Relaxed structures from a DFT study of these cases:
- tetraisopropoxohafnium adsorbed on a full inhibitor layer of acetylacetone (enol) (bound by Hacac + NH2* → C5H7O2* + NH3; 3.4 per nm²) on amorphous Si3N4 with 4.3 NH2 and 4.3 NH per nm²
- the reaction N-H* + Hf(OiPr)4 → N-Hf(OiPr)3* + iPrOH (Hf(OiPr)4 = tetraisopropoxohafnium) at a full inhibitor layer of acetylacetone (enol) (bound by Hacac + NH2* → C5H7O2* + NH3; 3.4 per nm²) on amorphous Si3N4 with 4.3 NH2 and 4.3 NH per nm²
- the reaction [C5H7O2]* + Hf(OiPr)4 → OiPr* + [C5H7O2]Hf(OiPr)3 (Hf(OiPr)4 = tetraisopropoxohafnium) at a full inhibitor layer of acetylacetone (enol) (bound by Hacac + NH2* → C5H7O2* + NH3; 3.4 per nm²) on amorphous Si3N4 with 4.3 NH2 and 4.3 NH per nm²
- tetraisopropoxohafnium adsorbed on a full inhibitor layer of acetylacetone (enol) (bound by Hacac + NH2* → C5H7O2* + NH3; 3.4 per nm²), less one molecule per cell, on amorphous Si3N4 with 4.3 NH2 and 4.3 NH per nm²
- the reaction N-H* + Hf(OiPr)4 → N-Hf(OiPr)3* + iPrOH (Hf(OiPr)4 = tetraisopropoxohafnium) at a full inhibitor layer of acetylacetone (enol) (bound by Hacac + NH2* → C5H7O2* + NH3; 3.4 per nm²), less one molecule per cell, on amorphous Si3N4 with 4.3 NH2 and 4.3 NH per nm²
- the reaction [C5H7O2]* + Hf(OiPr)4 → OiPr* + [C5H7O2]Hf(OiPr)3 (Hf(OiPr)4 = tetraisopropoxohafnium) at a full inhibitor layer of acetylacetone (enol) (bound by Hacac + NH2* → C5H7O2* + NH3; 3.4 per nm²), less one molecule per cell, on amorphous Si3N4 with 4.3 NH2 and 4.3 NH per nm²

They can include metastable forms and reference structures, such as a clean host or a free molecule. Learned potentials proposed many of the starting structures, and made any amorphous part.

A slab (C27H71HfN43O10Si31), relaxed in r2SCAN+rVV10 with the first 39 atoms held:
183
Lattice="10.7284 0 0 0.5929 10.8538 0 0 0 32.5" pbc="T T F"
H 2.188 4.547 6
H 5.754 2.33 6.18
H 10.494 4.261 6.169
H 3.997 7.335 6.398
H 6.981 8.052 6.418
H 3.483 2.948 6.589
H 6.258 10.457 6.727
H 5.228 4.859 6.786
Si 1.007 4.577 6.898
H 1.956 8.568 7.009
H 10.335 1.802 7.179
N 3.734 6.919 7.282
Si 5.192 1.868 7.478
N 3.711 2.662 7.536
N 8.811 6.255 7.483
H 2.967 10.382 7.474
N 5.474 0.144 7.553
H 8.732 0.884 7.606
H 11.187 8.916 7.608
N 0.959 6.191 7.706
Si 7.428 7.49 7.714
N 8.138 0.096 7.828
Si 4.791 5.75 7.882
Si 2.231 7.385 7.867
N 10.335 8.554 8.019
N 1.193 3.546 8.275
Si 10.277 6.88 8.401
N 3.258 10.443 8.433
Si 10.619 2.415 8.501
N 6.178 6.616 8.522
Si 6.697 0.455 8.707
N 6.376 2.136 8.839
Si 2.889 3.427 8.774
Si 9.291 9.658 8.783
Si 8.696 4.95 8.914
N 7.897 8.588 8.904
N 9.094 3.269 8.985
N 3.942 4.813 9.137
N 2.371 7.853 9.543
Si 2.263 0.795 9.614
N 0.544 1.136 9.551
Si 3.49 9.26 9.632
Si 7.499 3.027 9.842
N 9.783 5.974 9.791
N 7.273 4.739 9.89
N 3.066 2.269 10.007
N 4.984 8.628 10.013
Si 6.642 8.919 10.038
Si 6.427 6.198 10.217
N 7.103 10.532 10.334
N 9.647 10.531 10.306
Si 3.937 5.092 10.828
N 3.427 10.561 10.804
Si 10.529 0.266 10.885
Si 1.968 7.076 11.106
N 7.045 7.587 11.096
N 2.316 5.347 11.311
N 5.017 6.287 11.251
N 7.795 2.461 11.46
Si 10.018 5.767 11.45
Si 8.428 10.349 11.502
Si 3.663 2.45 11.626
N 4.646 3.789 11.604
Si 4.718 7.95 11.633
N 0.97 9.688 11.61
N 11.111 7.059 11.74
N 10.509 4.127 11.801
N 3.044 7.995 12.143
N 4.738 1.268 12.236
N 10.496 1.369 12.247
Si 9.43 2.779 12.294
Si 1.424 4.244 12.334
N 8.972 8.869 12.34
Si 4.384 10.706 12.255
Si 10.646 8.575 12.421
Si 6.461 1.761 12.545
H 5.127 3.986 12.48
N 8.703 6.026 12.535
Si 7.938 7.526 12.524
N 2.217 2.718 12.599
N 5.269 9.284 12.599
Si 2.144 9.36 12.843
N 7.382 0.376 12.887
Si 1.275 1.38 13.186
N 2.938 10.839 13.304
H 8.889 5.602 13.439
H 5.72 9.271 13.512
H 7.739 10.649 13.686
N 6.217 2.868 13.83
H 3.72 5.984 13.783
N 9.081 3.152 13.937
O 1.216 4.915 13.859
O 7.085 7.748 13.927
N 0.876 8.781 13.868
H 7.084 3.269 14.181
H 6.246 5.318 14.322
H 9.695 3.835 14.373
H 3.779 4.35 14.443
H 9.609 0.279 14.562
H 8.991 2.355 14.554
H 5.632 2.521 14.579
C 3.443 5.371 14.648
H 0.997 8.061 14.569
O 0.738 1.622 14.745
C 1.969 5.412 14.828
C 6.742 7.225 15.106
H 7.755 5.374 15.241
C 6.729 5.747 15.201
O 6.402 10.182 15.162
H 9.229 9.859 15.322
H 3.34 1.357 15.401
O 9.84 5.726 15.364
H 3.953 5.758 15.527
C 9.714 10.824 15.477
H 8.321 0.675 15.736
C 1.283 1.198 15.893
C 1.395 5.958 15.939
H 6.214 5.416 16.102
C 2.652 1.707 16.178
H 2.641 2.801 16.151
C 10.7 6.107 16.166
C 6.432 8.029 16.158
C 6.438 9.48 16.18
H 2.064 6.345 16.697
C 10.609 10.703 16.664
C 0.605 0.414 16.772
H 3.01 1.372 17.15
H 6.23 7.528 17.097
H 9.329 7.261 17.344
H 5.771 0.332 17.469
H 9.424 2.52 17.455
C 10.291 6.761 17.456
C 6.513 10.109 17.54
O 10.129 10.082 17.635
H 1.113 0.17 17.697
H 11.037 7.462 17.833
H 7.497 9.899 17.98
H 3.623 8.26 18.095
H 10.174 5.974 18.209
H 5.775 9.669 18.216
H 7.897 2.255 18.323
C 8.846 2.796 18.342
H 8.637 3.868 18.292
H 0.842 2.769 18.728
H 2.918 6.943 19.051
C 3.468 7.884 19.112
H 3.669 10.629 19.081
O 1.447 9.144 19.277
C 9.629 2.449 19.606
C 0.275 3.104 19.602
H 10.922 4.194 19.568
H 4.443 7.687 19.567
H 7.2 7.725 19.599
O 9.764 1.066 19.733
O 8.862 8.878 19.764
C 2.677 8.907 19.917
Hf 10.476 9.986 19.869
C 3.442 10.215 20.068
H 9.073 6.297 20.369
C 7.88 8.099 20.386
H 0.828 2.83 20.501
H 9.066 2.826 20.475
H 2.245 0.089 20.614
H 4.381 10.072 20.606
H 6.681 9.832 20.837
H 2.492 8.498 20.923
C 8.513 6.903 21.083
C 7.074 8.953 21.353
H 7.755 6.271 21.553
H 6.239 8.394 21.781
O 10.87 9.853 21.76
H 9.205 7.254 21.853
H 7.72 9.294 22.166
H 0.992 1.141 22.411
H 10.023 1.431 22.813
C 0.191 0.878 23.104
C 11.234 10.236 23.056
H 1.429 9.698 23.325
H 9.225 10.389 23.816
H 9.932 8.771 23.964
C 10.143 9.839 24.039
H 0.485 1.19 24.108
H 10.439 10.063 25.065

A slab (C15H43N43O6Si31), relaxed in r2SCAN+rVV10 with the first 39 atoms held:
138
Lattice="10.7284 0 0 0.5929 10.8538 0 0 0 27.5" pbc="T T F"
H 2.188 4.547 6
H 5.754 2.33 6.18
H 10.494 4.261 6.169
H 3.997 7.335 6.398
H 6.981 8.052 6.417
H 3.483 2.948 6.589
H 6.258 10.457 6.727
H 5.228 4.859 6.786
Si 1.007 4.577 6.898
H 1.956 8.568 7.009
H 10.335 1.802 7.178
N 3.734 6.919 7.282
Si 5.192 1.868 7.478
N 3.711 2.662 7.536
N 8.811 6.255 7.483
H 2.967 10.382 7.474
N 5.474 0.144 7.553
H 8.732 0.884 7.605
H 11.187 8.916 7.608
N 0.959 6.191 7.706
Si 7.428 7.49 7.714
N 8.138 0.096 7.828
Si 4.791 5.75 7.882
Si 2.231 7.385 7.867
N 10.335 8.554 8.019
N 1.193 3.546 8.275
Si 10.277 6.88 8.401
N 3.258 10.443 8.433
Si 10.619 2.415 8.501
N 6.178 6.616 8.522
Si 6.697 0.455 8.707
N 6.376 2.136 8.839
Si 2.889 3.427 8.774
Si 9.291 9.658 8.783
Si 8.696 4.95 8.914
N 7.897 8.588 8.904
N 9.094 3.269 8.985
N 3.942 4.813 9.137
N 2.371 7.853 9.543
N 0.547 1.138 9.549
Si 2.266 0.796 9.614
Si 3.491 9.26 9.631
Si 7.499 3.026 9.842
N 9.782 5.975 9.792
N 7.274 4.739 9.893
N 3.067 2.27 10.009
N 4.985 8.626 10.007
Si 6.643 8.921 10.039
Si 6.425 6.196 10.216
N 7.106 10.533 10.337
N 9.651 10.538 10.301
Si 3.935 5.09 10.829
N 3.432 10.561 10.802
Si 10.534 0.266 10.882
Si 1.968 7.076 11.104
N 7.043 7.585 11.097
N 2.314 5.345 11.312
N 5.016 6.286 11.251
N 7.792 2.455 11.457
Si 10.019 5.765 11.451
Si 8.434 10.357 11.5
Si 3.661 2.449 11.63
N 4.643 3.789 11.608
Si 4.717 7.949 11.627
N 0.977 9.684 11.598
N 0.385 7.057 11.742
N 10.503 4.123 11.801
N 3.045 7.996 12.14
N 4.739 1.267 12.238
N 10.497 1.363 12.247
Si 9.428 2.769 12.293
Si 1.42 4.24 12.333
N 8.979 8.874 12.321
Si 4.383 10.706 12.256
Si 10.649 8.579 12.412
H 5.129 3.984 12.482
N 8.707 6.03 12.543
Si 7.95 7.535 12.515
Si 6.462 1.756 12.551
N 2.214 2.717 12.602
N 5.268 9.282 12.594
Si 2.145 9.364 12.84
N 7.395 0.376 12.895
Si 1.267 1.378 13.198
N 2.939 10.839 13.302
H 8.918 5.63 13.453
H 5.764 9.284 13.481
H 3.625 6.114 13.735
H 7.783 10.651 13.704
N 6.214 2.865 13.834
N 9.069 3.107 13.94
O 1.2 4.914 13.857
O 7.144 7.807 13.944
N 0.869 8.797 13.862
H 7.092 3.234 14.198
H 6.286 5.334 14.171
H 9.663 3.804 14.382
H 3.803 4.498 14.423
H 9.043 2.285 14.529
H 5.618 2.515 14.573
C 3.404 5.499 14.613
H 0.969 8.099 14.588
O 0.736 1.61 14.756
C 1.934 5.45 14.817
H 9.602 0.041 14.862
C 6.636 7.241 15.034
C 6.668 5.763 15.099
H 3.405 1.653 15.239
H 7.703 5.43 15.22
O 6.347 10.205 15.154
O 9.797 5.613 15.392
H 3.902 5.935 15.476
C 1.41 1.311 15.889
H 2.601 3.066 15.937
H 6.086 5.389 15.938
C 1.345 5.932 15.949
C 9.863 10.846 15.897
C 2.731 1.985 16.036
C 6.141 8.01 16.043
H 9.102 10.075 16.005
C 6.109 9.456 16.106
H 8.83 0.961 16.162
C 10.65 5.954 16.218
H 2.002 6.329 16.713
C 0.909 0.482 16.83
C 10.999 10.549 16.839
H 5.789 7.477 16.917
H 3.183 1.762 17
H 5.156 0.273 17.39
C 5.76 10.041 17.452
C 10.232 6.457 17.57
H 10.391 7.54 17.62
H 1.532 0.311 17.701
H 9.176 6.245 17.732
O 10.881 9.659 17.678
H 4.784 9.675 17.783
H 6.493 9.725 18.199
H 10.835 6.009 18.363

A slab (C15H43N43O6Si31), relaxed in r2SCAN+rVV10 with the first 39 atoms held:
138
Lattice="10.7284 0 0 0.5929 10.8538 0 0 0 27.5" pbc="T T F"
H 2.188 4.547 6
H 5.754 2.33 6.18
H 10.494 4.261 6.169
H 3.997 7.335 6.398
H 6.981 8.052 6.417
H 3.483 2.948 6.589
H 6.258 10.457 6.727
H 5.228 4.859 6.786
Si 1.007 4.577 6.898
H 1.956 8.568 7.009
H 10.335 1.802 7.178
N 3.734 6.919 7.282
Si 5.192 1.868 7.478
N 3.711 2.662 7.536
N 8.811 6.255 7.483
H 2.967 10.382 7.474
N 5.474 0.144 7.553
H 8.732 0.884 7.605
H 11.187 8.916 7.608
N 0.959 6.191 7.706
Si 7.428 7.49 7.714
N 8.138 0.096 7.828
Si 4.791 5.75 7.882
Si 2.231 7.385 7.867
N 10.335 8.554 8.019
N 1.193 3.546 8.275
Si 10.277 6.88 8.401
N 3.258 10.443 8.433
Si 10.619 2.415 8.501
N 6.178 6.616 8.522
Si 6.697 0.455 8.707
N 6.376 2.136 8.839
Si 2.889 3.427 8.774
Si 9.291 9.658 8.783
Si 8.696 4.95 8.914
N 7.897 8.588 8.904
N 9.094 3.269 8.985
N 3.942 4.813 9.137
N 2.371 7.853 9.543
N 0.548 1.137 9.548
Si 2.267 0.796 9.613
Si 3.491 9.26 9.63
Si 7.497 3.025 9.843
N 9.782 5.976 9.792
N 7.274 4.739 9.894
N 3.068 2.27 10.008
N 4.986 8.624 10.005
Si 6.644 8.921 10.039
Si 6.425 6.197 10.218
N 7.106 10.533 10.337
N 9.651 10.54 10.3
Si 3.935 5.09 10.83
N 3.433 10.561 10.803
Si 10.535 0.267 10.881
Si 1.969 7.076 11.104
N 7.043 7.586 11.099
N 2.314 5.346 11.313
N 5.016 6.286 11.253
N 7.791 2.453 11.457
Si 10.018 5.765 11.451
Si 8.435 10.359 11.499
Si 3.661 2.45 11.63
N 4.644 3.789 11.607
Si 4.716 7.95 11.626
N 0.98 9.685 11.593
N 0.385 7.057 11.742
N 10.502 4.122 11.798
N 3.045 7.998 12.139
N 4.739 1.267 12.238
N 10.498 1.362 12.245
Si 9.427 2.768 12.29
Si 1.417 4.241 12.333
N 8.982 8.875 12.315
Si 4.383 10.707 12.256
Si 10.652 8.582 12.409
H 5.126 3.983 12.483
N 8.707 6.03 12.541
Si 7.956 7.537 12.515
Si 6.463 1.755 12.553
N 2.215 2.72 12.602
N 5.265 9.281 12.593
Si 2.145 9.367 12.838
N 7.393 0.374 12.895
Si 1.268 1.381 13.198
N 2.939 10.841 13.304
H 8.919 5.629 13.452
H 5.789 9.288 13.462
H 7.779 10.649 13.704
N 6.21 2.864 13.835
H 3.602 6.169 13.788
N 9.062 3.099 13.935
O 1.183 4.916 13.855
N 0.868 8.801 13.859
O 7.169 7.823 13.953
H 6.285 5.341 14.128
H 7.083 3.241 14.199
H 9.667 3.773 14.395
H 3.769 4.514 14.378
H 8.996 2.271 14.514
H 5.615 2.51 14.573
C 3.377 5.505 14.627
H 0.963 8.109 14.59
O 0.742 1.623 14.755
C 1.906 5.449 14.825
H 9.596 0.019 14.898
C 6.595 7.249 15.005
C 6.636 5.772 15.067
O 6.339 10.215 15.149
H 3.426 1.705 15.234
H 7.671 5.449 15.213
O 9.764 5.596 15.378
H 3.875 5.885 15.514
C 1.434 1.349 15.884
H 2.591 3.127 15.878
H 6.035 5.389 15.889
C 9.904 10.85 15.949
C 2.74 2.054 16.015
C 1.307 5.923 15.955
C 6.023 8.01 15.981
C 5.956 9.454 16.044
H 9.126 10.103 16.104
H 8.921 0.985 16.215
C 10.609 5.938 16.214
H 1.955 6.321 16.725
C 0.964 0.506 16.827
H 5.606 7.467 16.819
C 11.081 10.528 16.829
H 3.194 1.874 16.987
H 4.241 10.035 17.15
C 5.328 10.031 17.287
H 5.069 0.204 17.423
C 10.176 6.431 17.564
H 10.356 7.51 17.628
O 11.032 9.581 17.609
H 1.598 0.344 17.69
H 9.115 6.235 17.707
H 5.545 9.439 18.176
H 10.759 5.964 18.36

A slab (C15H43N43O6Si31), relaxed in r2SCAN+rVV10 with the first 39 atoms held:
138
Lattice="10.7284 0 0 0.5929 10.8538 0 0 0 27.5" pbc="T T F"
H 2.188 4.547 6
H 5.754 2.33 6.18
H 10.494 4.261 6.169
H 3.997 7.335 6.398
H 6.981 8.052 6.417
H 3.483 2.948 6.589
H 6.258 10.457 6.727
H 5.228 4.859 6.786
Si 1.007 4.577 6.898
H 1.956 8.568 7.009
H 10.335 1.802 7.178
N 3.734 6.919 7.282
Si 5.192 1.868 7.478
N 3.711 2.662 7.536
N 8.811 6.255 7.483
H 2.967 10.382 7.474
N 5.474 0.144 7.553
H 8.732 0.884 7.605
H 11.187 8.916 7.608
N 0.959 6.191 7.706
Si 7.428 7.49 7.714
N 8.138 0.096 7.828
Si 4.791 5.75 7.882
Si 2.231 7.385 7.867
N 10.335 8.554 8.019
N 1.193 3.546 8.275
Si 10.277 6.88 8.401
N 3.258 10.443 8.433
Si 10.619 2.415 8.501
N 6.178 6.616 8.522
Si 6.697 0.455 8.707
N 6.376 2.136 8.839
Si 2.889 3.427 8.774
Si 9.291 9.658 8.783
Si 8.696 4.95 8.914
N 7.897 8.588 8.904
N 9.094 3.269 8.985
N 3.942 4.813 9.137
N 2.371 7.853 9.543
N 0.548 1.138 9.549
Si 2.267 0.796 9.614
Si 3.491 9.26 9.631
Si 7.498 3.026 9.842
N 9.781 5.976 9.792
N 7.274 4.739 9.893
N 3.068 2.27 10.009
N 4.985 8.624 10.005
Si 6.643 8.921 10.038
Si 6.425 6.197 10.217
N 7.106 10.533 10.337
N 9.652 10.54 10.299
Si 3.935 5.09 10.829
N 3.433 10.561 10.803
Si 10.535 0.266 10.881
Si 1.968 7.076 11.105
N 7.042 7.587 11.099
N 2.315 5.346 11.314
N 5.016 6.286 11.252
N 7.792 2.453 11.456
Si 10.018 5.765 11.45
Si 8.436 10.358 11.499
Si 3.661 2.45 11.63
N 4.644 3.788 11.607
Si 4.717 7.949 11.626
N 0.978 9.684 11.598
N 0.385 7.056 11.743
N 10.501 4.122 11.796
N 3.046 7.997 12.14
N 4.739 1.267 12.239
N 10.497 1.362 12.246
Si 9.427 2.768 12.29
Si 1.417 4.24 12.331
N 8.982 8.874 12.316
Si 4.382 10.707 12.258
Si 10.651 8.579 12.412
H 5.128 3.983 12.482
N 8.707 6.03 12.542
Si 7.955 7.537 12.514
Si 6.462 1.754 12.552
N 2.214 2.719 12.603
N 5.265 9.281 12.593
Si 2.144 9.365 12.841
N 7.394 0.374 12.895
Si 1.266 1.38 13.199
N 2.939 10.84 13.306
H 8.919 5.63 13.453
H 5.796 9.289 13.458
H 7.785 10.65 13.705
N 6.212 2.862 13.836
H 3.613 6.145 13.779
N 9.065 3.107 13.935
O 1.182 4.915 13.853
N 0.868 8.798 13.862
O 7.165 7.822 13.952
H 6.3 5.334 14.129
H 7.087 3.235 14.201
H 9.662 3.795 14.383
H 3.772 4.491 14.376
H 9.023 2.283 14.522
H 5.617 2.507 14.574
C 3.384 5.485 14.621
H 0.966 8.106 14.593
O 0.734 1.619 14.754
C 1.914 5.439 14.822
H 9.585 0.052 14.863
C 6.59 7.247 15.002
C 6.643 5.77 15.068
O 6.344 10.212 15.148
H 7.68 5.456 15.221
H 3.411 1.684 15.275
O 9.774 5.612 15.39
H 3.885 5.867 15.507
C 9.272 0.011 15.905
C 1.406 1.337 15.893
H 2.57 3.109 15.904
H 6.04 5.385 15.888
C 2.714 2.035 16.044
C 1.323 5.914 15.956
C 6.012 8.007 15.974
C 5.951 9.451 16.039
H 9.086 10.113 16.028
H 8.867 0.991 16.179
C 10.627 5.935 16.224
H 1.979 6.299 16.726
C 0.914 0.497 16.827
H 5.588 7.464 16.809
C 11.017 10.539 16.817
H 3.149 1.856 17.025
H 4.24 10.1 17.11
C 5.321 10.033 17.279
H 5.111 0.185 17.443
C 10.211 6.419 17.583
H 10.372 7.502 17.644
O 10.928 9.612 17.616
H 1.533 0.329 17.701
H 9.156 6.206 17.745
H 5.485 9.416 18.162
H 10.817 5.962 18.367

A slab (C27H71HfN43O10Si31), relaxed in r2SCAN+rVV10 with the first 39 atoms held:
183
Lattice="10.7284 0 0 0.5929 10.8538 0 0 0 32.5" pbc="T T F"
H 2.188 4.547 6
H 5.754 2.33 6.18
H 10.494 4.261 6.169
H 3.997 7.335 6.398
H 6.981 8.052 6.418
H 3.483 2.948 6.589
H 6.258 10.457 6.727
H 5.228 4.859 6.786
Si 1.007 4.577 6.898
H 1.956 8.568 7.009
H 10.335 1.802 7.179
N 3.734 6.919 7.282
Si 5.192 1.868 7.478
N 3.711 2.662 7.536
N 8.811 6.255 7.483
H 2.967 10.382 7.474
N 5.474 0.144 7.553
H 8.732 0.884 7.606
H 11.187 8.916 7.608
N 0.959 6.191 7.706
Si 7.428 7.49 7.714
N 8.138 0.096 7.828
Si 4.791 5.75 7.882
Si 2.231 7.385 7.867
N 10.335 8.554 8.019
N 1.193 3.546 8.275
Si 10.277 6.88 8.401
N 3.258 10.443 8.433
Si 10.619 2.415 8.501
N 6.178 6.616 8.522
Si 6.697 0.455 8.707
N 6.376 2.136 8.839
Si 2.889 3.427 8.774
Si 9.291 9.658 8.783
Si 8.696 4.95 8.914
N 7.897 8.588 8.904
N 9.094 3.269 8.985
N 3.942 4.813 9.137
N 2.371 7.853 9.543
N 0.55 1.143 9.549
Si 2.268 0.796 9.614
Si 3.489 9.26 9.632
Si 7.496 3.026 9.845
N 9.787 5.973 9.789
N 7.278 4.742 9.9
N 3.075 2.268 10.003
N 4.985 8.623 9.992
Si 6.639 8.927 10.034
Si 6.424 6.199 10.216
N 7.106 10.536 10.337
N 9.649 10.546 10.296
Si 3.936 5.083 10.831
N 3.436 10.562 10.805
Si 10.532 0.274 10.877
Si 1.979 7.07 11.101
N 7.017 7.601 11.113
N 5.016 6.28 11.249
N 2.319 5.34 11.331
Si 10.033 5.756 11.449
N 7.784 2.453 11.463
Si 8.437 10.355 11.497
Si 3.664 2.443 11.626
N 4.649 3.783 11.608
Si 4.735 7.949 11.617
N 0.984 9.688 11.573
N 0.394 7.051 11.736
N 10.506 4.108 11.777
N 3.056 8.002 12.123
N 4.744 1.264 12.237
N 10.489 1.36 12.248
Si 9.424 2.763 12.288
Si 1.414 4.221 12.335
N 8.994 8.861 12.297
Si 4.382 10.71 12.264
Si 10.664 8.58 12.387
H 5.108 3.98 12.495
N 8.742 6.048 12.55
Si 7.959 7.536 12.516
Si 6.462 1.747 12.56
N 2.214 2.704 12.587
N 5.258 9.283 12.593
Si 2.155 9.372 12.814
N 7.394 0.364 12.895
Si 1.26 1.378 13.205
H 8.55 5.31 13.22
N 2.937 10.842 13.307
H 5.854 9.304 13.412
H 3.559 6.2 13.693
H 7.817 10.654 13.723
N 0.884 8.798 13.834
N 6.189 2.838 13.858
N 9.052 3.234 13.897
O 1.15 4.831 13.886
O 7.177 7.844 13.949
H 6.308 5.323 14.209
H 7.012 3.271 14.26
H 9.788 3.754 14.366
H 3.732 4.613 14.454
H 1.014 8.067 14.521
H 5.588 2.463 14.581
H 8.758 2.518 14.552
C 3.321 5.618 14.587
O 0.704 1.641 14.738
C 1.848 5.534 14.773
C 6.576 7.278 14.993
H 10.404 10.498 14.967
C 6.692 5.808 15.111
O 6.313 10.243 15.139
H 3.264 2.178 15.15
H 7.74 5.511 15.232
H 3.792 6.091 15.446
H 9.699 7.958 15.537
H 9.105 1.004 15.844
C 1.205 6.194 15.771
C 1.379 1.525 15.903
C 5.899 8.03 15.901
C 5.762 9.473 15.933
C 10.015 10.82 15.935
C 2.611 2.347 16.012
H 2.327 3.403 16.038
H 6.146 5.441 15.976
O 9.908 5.026 16.102
C 10.527 6.112 16.103
H 9.168 10.198 16.223
H 6.969 1.463 16.404
H 1.787 6.896 16.357
C 9.825 7.374 16.457
H 3.817 9.954 16.627
H 5.429 7.481 16.708
H 5.724 3.54 16.765
C 0.934 0.753 16.917
H 3.15 2.125 16.927
H 8.854 7.167 16.898
C 4.847 10.019 16.995
C 11.088 10.735 16.981
O 8.339 2.804 17.109
H 10.417 8.012 17.121
H 4.483 0.213 17.173
C 7.177 2.022 17.329
C 5.988 2.925 17.628
H 1.542 0.733 17.814
H 5.109 2.341 17.909
H 4.903 9.451 17.925
O 10.993 9.955 17.93
Hf 9.447 4.05 18.204
O 0.7 4.255 18.243
H 8.278 0.432 18.321
H 3.365 4.305 18.272
H 6.523 0.325 18.497
C 7.369 1.016 18.456
H 6.223 3.591 18.465
H 6.922 7.765 18.455
H 2.175 6.517 18.574
O 8.548 5.704 18.68
H 2.785 2.866 19.126
C 2.885 3.951 19.188
C 1.52 4.604 19.338
H 7.439 1.537 19.41
C 1.647 6.119 19.445
H 0.663 6.593 19.489
C 7.015 7.362 19.465
H 9.145 7.497 19.452
H 6.229 6.617 19.618
C 8.384 6.725 19.642
O 9.348 3.177 19.911
H 3.533 4.19 20.035
H 10.181 0.673 20.229
H 0.838 1.769 20.25
H 6.869 8.179 20.176
H 1.065 4.235 20.272
H 2.205 6.406 20.34
C 10.702 1.428 20.822
C 8.582 6.18 21.047
C 9.773 2.594 21.119
H 9.579 5.749 21.159
H 7.853 5.394 21.252
H 8.038 1.352 21.475
H 0.328 0.965 21.746
H 10.328 3.358 21.687
H 8.464 6.973 21.788
C 8.573 2.173 21.955
H 7.886 3.01 22.083
H 8.898 1.838 22.942
